Relaxed structures: In2Se3-tet on WTeSe

In the stack, the two sheets are strained by up to about 3% to share a cell.

The stack (In6Se13Te4W4), relaxed in r2SCAN+rVV10:
27
Lattice="6.9131 0 0 -3.4566 5.9869 0 0 0 27.7166" pbc="T T F"
Te 0.001 1.996 7.014
Te 3.457 1.996 7.013
Te -1.728 4.989 7.014
Te 1.73 4.99 7.014
W 0.002 0.001 8.859
W -1.727 2.994 8.857
W 1.727 2.995 8.856
W 0.001 5.984 8.856
Se 3.454 1.994 10.445
Se 0 1.997 10.463
Se -1.727 4.988 10.463
Se 1.733 4.992 10.461
Se 0.308 0.169 13.948
Se 0.307 4.161 13.949
Se 3.769 2.167 13.966
In 4.917 0.167 15.213
In 1.456 2.165 15.212
In -1.996 4.163 15.215
Se 4.919 0.169 17.72
Se 1.461 2.165 17.719
Se -1.994 4.162 17.721
In 2.615 0.169 19.401
In -0.841 2.165 19.401
In 2.615 4.161 19.401
Se 0.311 0.17 20.734
Se 3.767 2.166 20.733
Se 0.311 4.161 20.734
